Relaxed point defects in Ca4Hf4O11 (Pm)

Each is one defect in a periodic cell, named by the atoms that it adds and removes. Nearby atoms may have rearranged, and its site needn't be the most stable one. Unless it was free, the lattice is the bulk crystal's, which may come from another functional.

K in place of one Ca atom (Ca15Hf16KO44, charge -1), loosely relaxed in r2SCAN:
76
Lattice="-11.1498 0 -0.0042 -5.5737 7.962 5.7263 5.5737 7.962 -5.7263" pbc="T T T"
Ca -0.012 7.967 -5.713
O -2.286 7.949 -5.221
O 3.306 7.959 -5.224
O -4.503 6.382 -4.292
O 1.072 6.384 -4.286
O -4.525 9.527 -4.293
O 1.105 9.494 -4.253
O -7.293 5.573 -3.793
O -1.727 5.583 -3.751
O -1.779 10.25 -3.709
O -7.298 10.317 -3.735
Ca 2.674 7.947 -2.853
Ca -2.899 7.965 -2.878
O -5.133 3.981 -2.786
O 0.46 3.978 -2.793
O -5.113 11.943 -2.806
Hf -5.661 5.971 -2.605
Hf -0.07 5.974 -2.581
Hf -5.638 9.951 -2.591
Hf -0.073 9.965 -2.602
O 0.453 11.942 -2.64
Ca -8.371 3.983 -2.415
Ca -2.821 3.976 -2.4
O -6.158 7.971 -2.381
O -0.603 7.96 -2.378
Ca -8.388 11.941 -2.407
Ca -2.812 11.933 -2.428
O -3.991 6.331 -1.388
O -9.58 6.388 -1.397
O -9.538 9.54 -1.414
O -3.961 9.541 -1.42
O -6.894 2.291 -1.006
O -6.896 5.667 -1.004
O -1.18 2.359 -0.884
O -1.178 5.604 -0.88
O -1.192 10.332 -0.884
O -6.76 10.356 -0.882
O -6.76 13.53 -0.878
O -1.189 13.554 -0.88
Ca -5.586 7.952 0.014
Ca 0.007 7.963 -0.008
Hf -8.426 1.989 0.268
Hf -2.835 1.988 0.281
Hf -8.426 5.974 0.27
Hf -2.836 5.97 0.277
Hf -8.424 9.944 0.256
Hf -2.844 9.942 0.255
Hf -8.423 13.938 0.262
Hf -2.844 13.942 0.256
K -5.623 3.98 0.431
O -7.86 7.973 0.505
O -2.267 7.964 0.506
Ca -11.331 11.94 0.514
Ca -11.396 3.98 0.558
Ca -5.772 11.94 0.573
O -10.099 6.393 1.437
O -10.079 9.544 1.429
O -4.502 9.54 1.435
O -4.466 6.428 1.477
O -12.864 10.354 1.928
O -12.875 5.611 1.995
O -7.357 5.667 2.023
O -7.302 10.336 1.972
Ca -8.473 7.957 2.847
Ca -2.902 7.967 2.877
Hf -11.211 5.97 3.138
Hf -5.648 5.957 3.124
Hf -5.643 9.944 3.142
Hf -11.234 9.951 3.12
O -11.732 7.954 3.342
O -6.18 7.96 3.35
O -15.113 6.377 4.319
O -9.536 6.387 4.311
O -15.155 9.527 4.33
O -9.558 9.602 4.333
Ca -5.569 7.951 5.717

K in place of one Ca atom (Ca15Hf16KO44, charge +1), loosely relaxed in r2SCAN:
76
Lattice="-11.1498 0 -0.0042 -5.5737 7.962 5.7263 5.5737 7.962 -5.7263" pbc="T T T"
O 3.322 7.924 -5.272
O -2.282 7.956 -5.25
O -4.482 6.372 -4.275
O 1.097 6.367 -4.267
O -4.518 9.535 -4.291
O 1.137 9.476 -4.239
O -7.271 5.537 -3.822
O -1.703 5.563 -3.78
O -7.296 10.386 -3.791
O -1.767 10.251 -3.717
O 0.487 3.98 -2.775
Ca 2.654 7.915 -2.78
Ca -2.89 7.999 -2.843
O -5.09 11.942 -2.801
O -5.105 3.979 -2.749
O 0.503 11.942 -2.671
Hf -5.647 5.969 -2.6
Hf -0.065 5.962 -2.579
Hf -5.632 9.96 -2.604
Hf -0.056 9.971 -2.61
Ca -8.331 3.98 -2.381
Ca -2.781 3.979 -2.423
O -6.174 7.974 -2.398
O -0.603 7.956 -2.358
Ca -2.775 11.941 -2.43
Ca -8.336 11.942 -2.332
O -4.009 6.333 -1.355
O -9.62 6.388 -1.352
O -9.561 9.535 -1.381
O -3.994 9.553 -1.391
O -6.931 2.328 -1.036
O -6.932 5.633 -1.036
O -1.264 2.458 -0.92
O -1.263 5.503 -0.919
O -6.8 10.393 -0.919
O -1.223 10.391 -0.915
O -6.8 13.49 -0.919
O -1.222 13.493 -0.914
Ca -11.071 7.995 -0.019
Ca -5.548 7.974 0.005
Ca -11.071 15.887 -0.019
Ca -5.547 15.91 0.005
Hf -2.786 1.849 0.295
Hf -8.403 1.975 0.283
Hf -8.403 5.984 0.284
Hf -2.786 6.11 0.296
Hf -8.402 9.92 0.277
Hf -2.825 9.969 0.267
Hf -2.825 13.915 0.267
Hf -8.401 13.962 0.277
K -5.567 3.981 0.379
Ca -11.338 3.98 0.532
O -7.856 7.965 0.478
O -2.253 7.997 0.455
Ca -11.304 11.941 0.507
Ca -5.782 11.941 0.553
O -10.092 6.387 1.435
O -4.438 6.445 1.487
O -10.056 9.55 1.451
O -4.478 9.555 1.459
O -12.87 5.536 1.936
O -12.844 10.385 1.904
O -7.276 10.357 1.946
O -7.341 5.67 2.01
Ca -8.464 7.923 2.884
Ca -2.921 8.005 2.946
Hf -5.63 5.95 3.116
Hf -11.206 5.961 3.123
Hf -11.221 9.952 3.126
Hf -5.639 9.96 3.148
O -11.748 7.947 3.33
O -6.177 7.966 3.368
O -15.135 6.385 4.346
O -9.568 6.368 4.336
O -15.193 9.532 4.374
O -9.583 9.587 4.371

K in place of one Ca atom (Ca15Hf16KO44, atomic moments summing to 0.5 μB), loosely relaxed in r2SCAN:
76
Lattice="-11.1498 0 -0.0042 -5.5737 7.962 5.7263 5.5737 7.962 -5.7263" pbc="T T T"
O 3.325 7.93 -5.253
O -2.289 7.948 -5.233
O -4.497 6.368 -4.286
O 1.084 6.369 -4.278
O -4.533 9.524 -4.299
O 1.117 9.472 -4.254
O -7.283 5.553 -3.816
O -1.714 5.567 -3.772
O -7.308 10.377 -3.785
O -1.778 10.236 -3.714
Ca -2.897 7.992 -2.878
O -5.124 3.976 -2.754
O 0.469 3.975 -2.788
Ca 2.649 7.905 -2.819
O -5.113 11.938 -2.817
O 0.485 11.936 -2.69
Hf -5.658 5.968 -2.605
Hf -0.075 5.959 -2.584
Hf -5.645 9.953 -2.61
Hf -0.068 9.964 -2.616
Ca -2.803 11.934 -2.451
Ca -8.356 3.978 -2.399
Ca -2.798 3.971 -2.433
O -6.181 7.97 -2.404
O -0.608 7.951 -2.367
Ca -8.361 11.938 -2.336
O -4.007 6.337 -1.374
O -9.614 6.386 -1.372
O -9.556 9.528 -1.402
O -3.989 9.545 -1.41
O -6.923 2.304 -1.03
O -6.921 5.65 -1.028
O -1.253 2.44 -0.917
O -1.249 5.517 -0.913
O -6.787 10.365 -0.911
O -1.208 10.359 -0.907
O -6.785 13.508 -0.909
O -1.206 13.518 -0.903
Ca -11.095 7.994 -0.025
Ca -5.582 7.975 0.001
Ca -11.094 15.875 -0.023
Ca -5.581 15.899 0.001
Hf -2.849 9.994 0.25
Hf -2.849 13.882 0.25
Hf -2.804 1.855 0.282
Hf -8.425 1.993 0.268
Hf -8.424 5.956 0.271
Hf -2.804 6.097 0.282
Hf -8.423 9.939 0.262
Hf -8.421 13.934 0.264
K -5.574 3.975 0.374
Ca -11.333 3.977 0.538
O -7.864 7.964 0.494
O -2.25 7.985 0.475
Ca -11.305 11.937 0.513
Ca -5.785 11.934 0.56
O -10.108 6.388 1.426
O -10.072 9.545 1.439
O -4.49 9.546 1.448
O -4.456 6.443 1.474
O -12.884 5.541 1.944
O -12.854 10.367 1.908
O -7.352 5.674 2.014
O -7.287 10.34 1.952
Ca -8.469 7.922 2.85
Ca -2.928 8 2.907
Hf -5.643 5.945 3.112
Hf -11.218 5.961 3.118
Hf -11.234 9.944 3.12
Hf -5.648 9.951 3.144
O -11.756 7.944 3.324
O -6.18 7.96 3.361
O -15.128 6.379 4.325
O -9.564 6.372 4.317
O -15.188 9.521 4.356
O -9.579 9.58 4.35

One Ca vacancy (Ca15Hf16O44, net moment 2 μB), relaxed in r2SCAN:
75
Lattice="-11.1498 0 -0.0042 -5.5737 7.962 5.7263 5.5737 7.962 -5.7263" pbc="T T T"
O -2.238 8.003 -5.361
O 3.315 7.973 -5.207
O -4.635 6.27 -4.419
O -4.625 9.705 -4.39
O 1.039 6.386 -4.325
O 1.049 9.557 -4.302
O -1.702 5.409 -3.827
O -7.334 5.499 -3.774
O -1.681 10.501 -3.814
O -7.336 10.369 -3.746
O -5.065 3.973 -2.853
Ca 2.593 7.998 -2.817
O 0.498 11.946 -2.759
O -5.103 11.955 -2.775
Hf -5.61 5.986 -2.616
Hf -0.113 5.972 -2.609
Hf -5.617 9.936 -2.59
Hf -0.126 9.942 -2.592
Ca -2.796 3.96 -2.356
O -6.223 7.961 -2.362
Ca -8.364 11.942 -2.359
Ca -2.805 11.951 -2.377
Ca -8.363 3.968 -2.335
O -0.418 7.955 -2.347
O -9.546 6.316 -1.418
O -9.552 9.619 -1.403
O -4.084 6.218 -1.304
O -4.092 9.752 -1.273
O -6.787 2.439 -0.912
O -1.216 2.424 -0.902
O -6.818 5.508 -0.93
O -1.211 5.507 -0.908
O -1.254 10.428 -0.906
O -6.862 10.462 -0.932
O -1.276 13.435 -0.91
O -6.84 13.481 -0.896
Ca -11.127 0.069 -0.009
Ca -5.536 0.052 -0.021
Ca -11.108 7.902 -0.011
Ca -5.527 7.886 0.002
Hf -8.43 2.01 0.34
Hf -2.859 2.055 0.292
Hf -8.436 5.901 0.257
Hf -2.853 5.918 0.261
Hf -8.391 9.842 0.271
Hf -2.808 9.801 0.274
Hf -2.82 14.041 0.303
Hf -8.398 14.1 0.36
O -7.825 7.945 0.468
O -2.23 7.922 0.526
Ca -5.799 11.941 0.531
Ca -11.326 3.944 0.578
Ca -5.765 3.995 0.55
Ca -11.365 11.969 0.565
O -10.079 6.388 1.447
O -10.081 9.506 1.426
O -4.492 6.383 1.476
O -4.477 9.445 1.474
O -12.871 10.412 1.936
O -7.292 10.381 1.94
O -12.877 5.548 1.977
O -7.298 5.581 1.965
Ca -8.497 7.922 2.871
Ca -2.925 7.921 2.926
O -5.052 11.926 2.87
Hf -11.225 9.969 3.134
Hf -5.618 9.96 3.136
Hf -5.635 5.95 3.163
Hf -11.241 5.958 3.15
O -11.773 7.968 3.356
O -6.216 7.956 3.395
O -15.125 6.352 4.341
O -9.553 6.364 4.329
O -15.12 9.548 4.321
O -9.542 9.541 4.314

One Hf vacancy (Ca16Hf15O44), relaxed in r2SCAN:
75
Lattice="-11.1498 0 -0.0042 -5.5737 7.962 5.7263 5.5737 7.962 -5.7263" pbc="T T T"
O -2.31 7.788 -5.451
O 3.378 7.983 -5.257
O -4.606 6.31 -4.337
O 1.075 6.501 -4.322
O 1.04 9.61 -4.315
O -4.736 9.494 -4.248
O -7.351 5.459 -3.813
O -1.705 5.49 -3.841
O -7.382 10.375 -3.75
O -1.69 10.422 -3.64
Ca -2.862 8.492 -3.356
O 0.487 4.049 -2.903
Ca 2.593 7.968 -2.839
O -5.064 11.875 -2.798
O 0.536 11.978 -2.808
Hf -5.664 5.931 -2.588
Hf -0.109 5.992 -2.634
Hf -5.676 9.907 -2.593
Hf -0.082 10.015 -2.537
Ca -2.795 4.07 -2.359
O -0.634 7.996 -2.422
Ca -8.362 11.947 -2.361
Ca -2.775 11.955 -2.351
Ca -8.378 3.786 -2.305
O -6.298 7.875 -2.252
O -4.035 6.175 -1.384
O -9.578 6.358 -1.399
O -9.555 9.458 -1.393
O -3.981 9.536 -1.411
O -6.749 2.241 -1.059
O -6.962 5.243 -0.972
O -6.861 13.378 -1.004
O -1.275 13.479 -0.976
O -1.334 2.563 -0.942
O -1.233 5.513 -0.933
O -6.833 10.373 -0.866
O -1.236 10.464 -0.853
Ca -10.961 0.113 -0.054
Ca -5.676 0.152 0.025
Ca -11.094 7.865 -0.04
Ca -5.511 8.068 0.001
Hf -8.321 6.15 0.245
Hf -2.837 1.928 0.273
Hf -2.845 6.051 0.303
Hf -2.81 9.82 0.293
Hf -8.488 10.037 0.276
Hf -8.468 13.867 0.277
Hf -2.82 14.044 0.263
O -2.228 7.935 0.435
O -7.761 7.964 0.511
Ca -5.8 11.912 0.526
Ca -11.385 12.034 0.534
Ca -6.04 3.69 0.552
Ca -11.309 3.852 0.56
O -10.054 6.175 1.339
O -4.57 6.392 1.344
O -4.588 9.72 1.329
O -10.048 9.335 1.411
O -12.832 5.377 1.849
O -7.316 5.448 1.88
O -12.876 10.363 1.929
O -7.402 10.457 1.949
O -10.628 11.912 2.843
Ca -8.536 7.971 2.885
Hf -11.242 5.893 3.115
Hf -5.608 5.997 3.066
Hf -11.16 9.96 3.09
Hf -5.685 10.012 3.099
O -11.634 7.884 3.289
O -6.24 8 3.3
Ca -13.82 8.37 3.81
O -9.532 6.257 4.276
O -15.171 6.42 4.291
O -9.522 9.53 4.313
O -15.319 9.877 4.326
